Relaxed structures from a DFT study of Al(Me-amd) adsorbed on Al/Ni-terminated NiAl(110)

They can include metastable forms and reference structures, such as a clean host or a free molecule. Learned potentials proposed many of the starting structures, and made any amorphous part.

A slab (Al33C4H9N2Ni32), relaxed in rev-vdW-DF2 with the first 32 atoms held:
80
Lattice="9.9787 0 0 -3.3262 9.408 0 0 0 25" pbc="T T F"
Ni 0 0 6
Al 2.495 0 6
Ni 4.989 0 6
Al 7.484 0 6
Al -0.832 2.352 6
Ni 1.663 2.352 6
Al 4.158 2.352 6
Ni 6.652 2.352 6
Ni -1.663 4.704 6
Al 0.832 4.704 6
Ni 3.326 4.704 6
Al 5.821 4.704 6
Al -2.495 7.056 6
Ni 0 7.056 6
Al 2.495 7.056 6
Ni 4.989 7.056 6
Al 0.832 1.176 8.037
Ni 3.326 1.176 8.037
Al 5.821 1.176 8.037
Ni 8.316 1.176 8.037
Ni 0 3.528 8.037
Al 2.495 3.528 8.037
Ni 4.989 3.528 8.037
Al 7.484 3.528 8.037
Al -0.832 5.88 8.037
Ni 1.663 5.88 8.037
Al 4.158 5.88 8.037
Ni 6.653 5.88 8.037
Ni -1.663 8.232 8.037
Al 0.832 8.232 8.037
Ni 3.326 8.232 8.037
Al 5.821 8.232 8.037
Ni 1.664 2.344 10.041
Ni 6.652 2.36 10.041
Ni 3.334 4.706 10.041
Ni 8.303 4.709 10.036
Ni 4.998 7.045 10.036
Al -2.495 7.055 10.046
Ni -0.009 7.066 10.036
Ni -3.314 9.403 10.035
Ni 1.655 9.406 10.041
Al 2.495 0.001 10.075
Al 7.473 0.008 10.055
Al -0.832 2.352 10.053
Al 4.158 2.352 10.074
Al 0.842 4.697 10.056
Al 5.821 4.704 10.076
Al 2.495 7.056 10.053
Ni 3.325 1.175 12.003
Ni 8.306 1.207 11.982
Ni 0.009 3.498 11.983
Ni 4.99 3.529 12.003
Ni 1.695 5.882 11.983
Ni -1.691 8.193 12.044
Ni 3.295 8.23 11.983
Al -0.766 5.834 12.079
Ni 6.681 5.92 12.051
Al 5.755 8.279 12.076
Al 0.83 1.155 12.179
Al 5.814 1.181 12.167
Al 2.501 3.523 12.167
Al 7.486 3.549 12.18
Al 4.177 5.888 12.18
Al 0.813 8.224 12.179
Al -2.496 7.06 13.984
H 0.111 5.327 15.203
H 4.925 8.898 15.204
N -1.571 6.481 15.581
N 6.605 7.734 15.568
C -0.428 5.742 16.066
C 5.531 8.564 16.058
C -2.446 7.152 16.339
H 9.229 0.058 16.577
H 0.279 6.382 16.623
H -0.722 4.896 16.713
H 4.864 8.018 16.749
C -2.403 7.268 17.829
H -2.187 8.31 18.115
H -1.638 6.617 18.265
H 6.596 7.013 18.257

A slab (Al33C4H9N2Ni32), relaxed in rev-vdW-DF2 with the first 32 atoms held:
80
Lattice="9.9787 0 0 -3.3262 9.408 0 0 0 25" pbc="T T F"
Ni 0 0 6
Al 2.495 0 6
Ni 4.989 0 6
Al 7.484 0 6
Al -0.832 2.352 6
Ni 1.663 2.352 6
Al 4.158 2.352 6
Ni 6.652 2.352 6
Ni -1.663 4.704 6
Al 0.832 4.704 6
Ni 3.326 4.704 6
Al 5.821 4.704 6
Al -2.495 7.056 6
Ni 0 7.056 6
Al 2.495 7.056 6
Ni 4.989 7.056 6
Al 0.832 1.176 8.037
Ni 3.326 1.176 8.037
Al 5.821 1.176 8.037
Ni 8.316 1.176 8.037
Ni 0 3.528 8.037
Al 2.495 3.528 8.037
Ni 4.989 3.528 8.037
Al 7.484 3.528 8.037
Al -0.832 5.88 8.037
Ni 1.663 5.88 8.037
Al 4.158 5.88 8.037
Ni 6.653 5.88 8.037
Ni -1.663 8.232 8.037
Al 0.832 8.232 8.037
Ni 3.326 8.232 8.037
Al 5.821 8.232 8.037
Al 7.484 0 10.046
Ni 9.97 0.01 10.036
Ni 1.655 2.35 10.041
Ni 6.665 2.347 10.036
Ni 3.326 4.712 10.041
Ni 8.316 4.696 10.041
Ni 0.008 7.058 10.041
Ni 4.977 7.061 10.036
Ni 1.672 9.398 10.036
Al 2.495 0 10.053
Al -0.832 2.352 10.076
Al 4.147 2.36 10.056
Al 0.831 4.704 10.074
Al 5.821 4.704 10.053
Al -2.484 7.049 10.055
Al 2.494 7.056 10.076
Ni 8.287 1.136 12.049
Ni 3.294 1.175 11.983
Ni -0.001 3.527 12.003
Ni 4.98 3.559 11.983
Ni 6.661 5.85 11.982
Ni 1.664 5.882 12.003
Ni -1.631 8.234 11.982
Ni 3.354 8.272 12.048
Al 5.755 1.222 12.079
Al 5.887 8.186 12.078
Al 0.812 1.168 12.18
Al 2.488 3.533 12.167
Al 7.482 3.507 12.18
Al -0.825 5.875 12.167
Al 4.159 5.901 12.18
Al 0.85 8.241 12.18
Al 4.158 9.407 13.987
H 4.946 1.839 15.201
H 6.696 7.55 15.217
N 6.595 0.639 15.582
N 5.046 8.758 15.574
C 5.497 1.444 16.066
C 6.143 7.963 16.072
C 4.158 9.4 16.344
H 4.786 0.858 16.674
H 5.842 2.307 16.663
H 5.795 7.113 16.687
H 6.852 8.559 16.674
C 4.178 9.375 17.838
H 8.467 0.35 18.207
H 4.086 8.338 18.198
H 6.694 0.566 18.267

A slab (Al33C4H9N2Ni32), relaxed in rev-vdW-DF2 with the first 32 atoms held:
80
Lattice="9.9787 0 0 -3.3262 9.408 0 0 0 25" pbc="T T F"
Ni 0 0 6
Al 2.495 0 6
Ni 4.989 0 6
Al 7.484 0 6
Al -0.832 2.352 6
Ni 1.663 2.352 6
Al 4.158 2.352 6
Ni 6.652 2.352 6
Ni -1.663 4.704 6
Al 0.832 4.704 6
Ni 3.326 4.704 6
Al 5.821 4.704 6
Al -2.495 7.056 6
Ni 0 7.056 6
Al 2.495 7.056 6
Ni 4.989 7.056 6
Al 0.832 1.176 8.037
Ni 3.326 1.176 8.037
Al 5.821 1.176 8.037
Ni 8.316 1.176 8.037
Ni 0 3.528 8.037
Al 2.495 3.528 8.037
Ni 4.989 3.528 8.037
Al 7.484 3.528 8.037
Al -0.832 5.88 8.037
Ni 1.663 5.88 8.037
Al 4.158 5.88 8.037
Ni 6.653 5.88 8.037
Ni -1.663 8.232 8.037
Al 0.832 8.232 8.037
Ni 3.326 8.232 8.037
Al 5.821 8.232 8.037
Ni 0.008 0.002 10.041
Ni 4.976 0.005 10.037
Ni 1.672 2.342 10.035
Al 4.157 2.352 10.046
Ni 6.643 2.362 10.035
Ni 3.339 4.699 10.036
Ni 8.308 4.702 10.041
Ni 4.99 7.048 10.04
Ni 0 7.064 10.041
Al 2.494 0 10.077
Al -0.832 2.352 10.053
Al 0.821 4.712 10.055
Al 5.822 4.705 10.075
Al -2.495 7.056 10.074
Al 2.495 7.056 10.053
Al 4.168 9.4 10.056
Ni 8.348 1.177 11.982
Ni -0.033 3.527 11.982
Ni 4.964 3.488 12.044
Ni 1.655 5.91 11.983
Ni 6.652 5.878 12.003
Ni -1.662 8.233 12.003
Ni 3.335 8.202 11.983
Al 5.887 1.131 12.079
Ni 3.353 1.218 12.05
Al 2.428 3.573 12.077
Al 0.851 1.185 12.18
Al 7.465 3.52 12.18
Al -0.838 5.885 12.167
Al 4.157 5.859 12.178
Al 5.827 8.227 12.167
Al 0.833 8.253 12.179
Al 4.158 2.358 13.985
H 6.587 0.384 15.207
H 1.746 4.382 15.203
N 5.026 1.698 15.582
N 3.321 3.08 15.568
C 6.089 0.849 16.07
C 2.301 3.975 16.059
C 4.19 2.416 16.341
H 6.855 1.415 16.628
H 2.727 4.828 16.617
H 5.712 0.036 16.715
H 1.576 3.461 16.715
C 4.207 2.493 17.833
H 3.232 2.178 18.237
H 4.367 3.534 18.153
H 4.992 1.863 18.264

A slab (Al33C4H9N2Ni32), relaxed in rev-vdW-DF2 with the first 32 atoms held:
80
Lattice="9.9787 0 0 -3.3262 9.408 0 0 0 25" pbc="T T F"
Ni 0 0 6
Al 2.495 0 6
Ni 4.989 0 6
Al 7.484 0 6
Al -0.832 2.352 6
Ni 1.663 2.352 6
Al 4.158 2.352 6
Ni 6.652 2.352 6
Ni -1.663 4.704 6
Al 0.832 4.704 6
Ni 3.326 4.704 6
Al 5.821 4.704 6
Al -2.495 7.056 6
Ni 0 7.056 6
Al 2.495 7.056 6
Ni 4.989 7.056 6
Al 0.832 1.176 8.037
Ni 3.326 1.176 8.037
Al 5.821 1.176 8.037
Ni 8.316 1.176 8.037
Ni 0 3.528 8.037
Al 2.495 3.528 8.037
Ni 4.989 3.528 8.037
Al 7.484 3.528 8.037
Al -0.832 5.88 8.037
Ni 1.663 5.88 8.037
Al 4.158 5.88 8.037
Ni 6.653 5.88 8.037
Ni -1.663 8.232 8.037
Al 0.832 8.232 8.037
Ni 3.326 8.232 8.037
Al 5.821 8.232 8.037
Ni 4.997 0.002 10.041
Ni 9.966 0.005 10.036
Ni 6.661 2.342 10.036
Al -0.832 2.352 10.046
Ni 1.654 2.362 10.036
Ni -1.651 4.699 10.035
Ni 3.318 4.702 10.041
Ni 0 7.048 10.041
Ni 4.989 7.064 10.041
Al 7.484 -0.001 10.076
Al 4.158 2.352 10.053
Al 0.832 4.705 10.076
Al 5.81 4.712 10.055
Al -2.495 7.056 10.053
Al 2.495 7.056 10.074
Al -0.821 9.401 10.056
Ni 3.358 1.178 11.983
Ni 8.344 1.216 12.048
Ni -0.029 3.49 12.047
Ni 4.957 3.527 11.983
Ni 1.662 5.879 12.003
Ni 6.643 5.911 11.982
Ni -1.654 8.201 11.982
Ni 3.327 8.233 12.003
Al 0.897 1.129 12.078
Al 7.418 3.575 12.078
Al 5.84 1.184 12.179
Al 2.475 3.52 12.179
Al -0.834 5.86 12.18
Al 4.151 5.885 12.167
Al 0.838 8.228 12.167
Al 5.822 8.253 12.18
Al -0.831 2.355 13.985
H 1.767 0.59 15.218
H 6.541 4.102 15.191
N 0.073 1.736 15.574
N 8.234 2.967 15.577
C 1.19 0.971 16.073
C 7.096 3.715 16.058
C 9.139 2.345 16.342
H 6.401 3.089 16.644
H 0.867 0.101 16.673
H 1.873 1.582 16.69
H 7.395 4.581 16.674
C 9.147 2.312 17.836
H 8.971 1.283 18.187
H 0.154 2.618 18.216
H 8.378 2.966 18.261
